Relaxed structures from a DFT study of an O vacancy in a stack of amorphous Al2O3 between TaN(001) electrodes

They can include metastable forms and reference structures, such as a clean host or a free molecule. Learned potentials proposed many of the starting structures, and made any amorphous part.

A periodic cell (Al74N65O110Ta65), relaxed in HSE06:
314
Lattice="11.2093 0 0 0 11.2093 0 0.1236 -0.2526 26.5632" pbc="T T T"
N 7.119 0.203 0.128
Ta 6.533 2.258 0.065
Ta 10.861 3.041 0.097
N 1.826 3.632 0.082
Ta 4.096 4.044 0.134
N 6.241 4.513 0.059
Ta 8.368 5.052 0.104
Ta 5.74 6.682 0.131
N 9.618 9.677 0.063
Ta 4.987 11.066 0.138
Ta 9.282 0.636 0.207
Ta 1.969 1.455 0.161
Ta 1.492 5.78 0.167
Ta 10.023 7.473 0.199
Ta 3.23 8.212 0.18
Ta 0.522 10.243 0.215
Ta 8.76 2.953 1.996
Ta 10.346 5.48 2.027
N 7.613 9.306 2.011
Ta 4.589 2.05 2.078
Ta 3.393 6.271 2.128
N 2.597 1.508 2.186
Ta 5.99 4.393 2.221
Ta 7.802 7.123 2.177
Ta 5.428 8.807 2.202
N 0.584 9.719 2.247
Ta 9.693 9.933 2.194
Ta 2.454 10.658 2.222
N 4.746 10.958 2.194
N 6.753 2.366 2.294
N 10.818 3.342 2.324
Ta 1.72 3.446 2.253
N 1.32 5.538 2.309
N 5.601 6.585 2.26
Ta 1.055 7.743 2.3
N 9.993 7.662 2.334
N 3.184 8.535 2.262
Ta 6.949 0.177 2.361
N 9.046 0.825 2.365
Ta 11.178 1.187 2.372
N 3.812 4.122 2.399
N 8.161 4.996 2.352
N 10.52 5.423 4.249
Ta 7.316 9.38 4.168
Ta 2.057 1.456 4.3
N 4.301 1.866 4.312
N 8.669 2.8 4.317
Ta 5.724 6.824 4.343
Ta 0.428 10.326 4.303
N 6.139 4.609 4.449
Ta 1.438 5.953 4.435
N 3.611 6.207 4.391
N 7.807 7.159 4.442
Ta 2.959 8.349 4.37
N 2.667 10.549 4.442
Ta 4.932 11.068 4.379
Ta 9.155 0.642 4.528
Ta 6.495 2.399 4.506
N 1.778 3.673 4.513
Ta 4.037 3.973 4.547
Ta 9.938 7.445 4.475
N 0.787 8.119 4.475
N 5.164 8.909 4.459
N 9.516 9.658 4.458
N 7.036 0.289 4.638
Ta 10.785 3.354 4.57
Ta 8.374 4.974 4.557
N 11.173 1.213 4.691
N 7.396 9.273 6.193
N 2.321 1.472 6.536
Ta 10.269 5.375 6.487
N 5.595 6.659 6.524
N 3.283 8.511 6.461
N 0.388 10.067 6.541
Ta 4.427 2.085 6.564
Ta 8.612 2.94 6.553
N 3.789 4.236 6.637
N 1.2 5.726 6.555
Ta 3.309 6.368 6.589
Ta 1.057 7.973 6.618
N 4.8 11.055 6.623
N 6.601 2.201 6.653
N 10.761 3.159 6.656
Ta 6.012 4.426 6.731
N 8.077 5.043 6.707
Ta 7.808 7.239 6.691
N 10.043 7.576 6.662
N 9.151 0.723 6.767
Ta 1.692 3.591 6.785
Ta 5.4 8.899 6.754
Ta 9.396 9.7 6.779
Ta 2.564 10.516 6.797
Ta 7.025 0.05 6.914
Ta 0.193 1.013 6.916
Ta 1.437 5.797 8.639
Ta 5.723 6.872 8.609
Ta 3.068 8.521 8.644
Ta 6.405 2.581 8.746
Ta 10.922 3.352 8.723
Ta 2.086 1.735 8.849
N 4.325 1.998 8.828
N 8.608 2.987 8.825
Ta 3.979 4.199 8.752
Ta 8.077 5.267 8.773
N 3.543 6.362 8.755
Ta 9.699 7.685 8.786
Ta 0.537 10.293 8.763
Ta 4.976 10.993 8.841
Ta 8.982 0.56 8.901
N 10.379 5.48 8.858
N 0.91 8.008 8.905
N 1.83 3.797 9.002
N 6.043 4.732 8.955
N 5.166 8.893 9.016
N 6.938 0.381 9.119
N 11.133 1.2 9.133
Ta 7.352 9.357 9.055
N 9.601 9.794 9.062
N 2.681 10.719 9.075
N 7.609 7.176 9.627
O 6.614 2.755 10.838
Al 8.539 2.993 10.825
O 10.639 3.451 10.829
O 1.18 5.916 10.836
O 9.199 1.268 10.892
O 3.888 4.416 10.909
O 8.549 4.909 10.897
Al 10.489 5.412 10.902
O 10.274 7.393 10.868
Al 0.916 7.939 10.852
O 2.922 8.507 10.894
O 1.681 1.739 10.989
O 0.854 9.899 11.017
Al 2.769 10.423 10.97
O 4.602 10.878 10.959
Al 11.038 1.612 11.072
O 7.545 9.296 11.162
Al 7.376 7.516 11.36
Al 5.235 3.531 11.684
Al 2.489 5.084 11.806
O 5.667 7.649 12.022
Al 3.961 7.826 12.206
Al 5.284 0.533 12.319
O 4.359 2.102 12.365
O 2.626 0.012 12.58
O 7.109 0.317 12.647
Al 2.506 1.916 12.561
O 11.091 0.688 12.704
O 8.569 3.138 12.664
O 10.169 5.713 12.704
O 0.686 7.985 12.711
Al 8.087 9.992 12.659
Al 0.242 10.087 12.74
Al 8.55 4.977 12.763
O 2.938 6.493 12.793
Al 10.099 7.553 12.841
O 9.772 9.435 12.789
O 1.994 3.798 12.906
O 5.91 4.535 12.918
Al 8.01 1.666 13.375
Al 6.526 7.538 13.625
O 3.365 8.823 13.567
Al 2.015 7.702 13.858
O 4.848 0.029 14.01
O 7.504 9.003 14.112
Al 3.164 10.49 14.09
O 1.739 1.764 14.292
Al 11.024 1.275 14.376
O 6.677 2.265 14.417
Al 6.545 4.027 14.402
O 1.083 9.85 14.382
O 9.099 0.79 14.478
O 8.068 4.948 14.471
Al 1.291 3.76 14.574
O 5.256 7.263 14.662
O 10.821 2.984 14.797
O 9.947 7.582 14.754
Al 5.617 1.081 15.202
O 1.594 7.154 15.466
Al 8.476 8.306 15.469
Al 11.072 6.544 15.745
O 2.839 11.053 15.752
Al 2.67 1.683 15.924
O 2.488 3.521 15.866
Al 8.572 0.189 16.043
O 11.233 0.498 16
O 4.454 2.108 16.009
O 6.081 4.676 16.021
Al 10.221 4.025 16.091
Al 5.445 6.478 16.147
Al 1.221 10.398 16.081
O 3.879 5.622 16.171
O 7.437 7.002 16.153
O 6.77 0.265 16.287
Al 7.906 5.251 16.262
Al 4.144 3.898 16.518
O 8.486 3.558 16.592
O 8.8 9.713 16.569
O 9.644 5.681 16.65
Al 2.498 6.343 16.828
O 9.248 1.142 17.375
O 1.801 1.505 17.506
Al 11.146 1.548 17.495
O 11.189 7.257 17.487
O 10.966 3.34 17.577
O 0.977 9.755 17.738
O 5.475 7.056 17.812
Al 8.192 2.448 17.895
O 2.919 7.68 17.909
Al 6.174 0.244 18.017
O 6.503 2.034 18.193
O 1.939 5.313 18.179
O 4.232 3.833 18.265
Al 9.707 6.517 18.303
O 4.891 10.385 18.347
Al 1.27 8.086 18.365
Al 8.711 9.67 18.399
O 8.566 7.932 18.493
O 8.032 5.605 18.61
Al 0.558 4.411 18.729
Al 7.003 7.116 18.654
O 7.488 10.814 19.044
Al 2.388 1.58 19.191
Al 4.359 7.538 19.226
O 11.162 1.083 19.259
Al 5.386 2.911 19.333
Al 0.516 10.555 19.341
O 10.109 9.803 19.379
O 4.151 1.538 19.45
O 8.803 2.924 19.501
O 1.717 3.26 19.55
Al 3.121 4.631 19.489
O 10.644 5.567 19.543
O 2.254 -0.173 19.64
Al 3.945 10.426 19.774
O 6.277 4.32 20.012
Al 7.99 4.465 19.991
O 6.17 7.868 19.991
O 4.079 5.998 20.069
O 1.112 7.756 20.065
O 3.508 8.765 20.305
Al 9.925 1.802 20.413
Al 7.404 0.09 20.898
O 6.367 1.774 20.942
O 4.077 3.587 20.88
O 9.174 0.396 21.103
O 1.643 5.141 21.118
Al 0.197 6.494 21.111
O 0.552 10.097 21.138
Al 9.83 9.667 21.185
O 4.636 -0.149 21.288
O 2.346 1.639 21.345
Al 4.303 1.701 21.294
O 10.827 3.008 21.329
Al 5.13 5.043 21.263
Al 1.43 3.297 21.377
Al 2.01 8.659 21.386
O 7.899 9.491 21.361
O 10.197 7.833 21.508
O 8.428 4.967 21.572
Al 6.765 8.049 21.697
Al 1.624 0.113 21.91
O 5.94 6.418 22.06
Al 9.658 3.978 22.417
O 10.831 5.355 22.642
O 1.506 7.367 22.584
O 2.602 10.031 22.633
O 6.866 0.102 22.738
O 8.517 2.61 22.736
Al 6.637 2.312 22.776
O 5.409 8.737 22.763
O 6.128 4.14 22.885
Al 1.981 5.396 22.933
O 7.969 7.292 22.898
Al 5.227 10.496 22.854
O 0.445 0.811 23.014
O 4.805 1.871 22.983
O 1.757 3.552 23.102
O 3.77 5.639 23.083
Al 7.386 5.597 23.054
Al 9.555 7.895 23.149
O 9.811 9.742 23.131
Al 4.721 7.216 23.481
Al 8.198 10.511 23.584
Al 1.012 2.215 24.017
Al 4.884 4.583 24.182
O 8.747 4.907 24.238
Al 10.875 10.928 24.184
O 10.656 3.06 24.406
O 4.504 10.876 24.446
O 9.183 0.495 24.498
Al 8.788 2.315 24.489
Al 10.616 5.359 24.46
O 10.499 7.269 24.508
Al 1.219 7.683 24.467
O 3.227 8.131 24.523
Al 2.835 9.988 24.494
O 2.454 1.312 24.602
Al 4.189 1.68 24.595
O 6.927 2.102 24.586
O 1.34 5.797 24.584
O 5.782 6.208 24.571
O 7.586 9.308 24.618
O 0.946 9.605 24.588
N 0.157 0.699 25.791
N 10.663 5.047 26.342
N 8.805 2.571 26.37
N 4.408 1.627 26.469
N 3.735 5.874 26.502
N 7.999 6.935 26.51
N 1.16 7.733 26.516
N 5.401 8.614 26.529
Ta 7.493 8.998 26.492
N 2.848 10.261 26.488
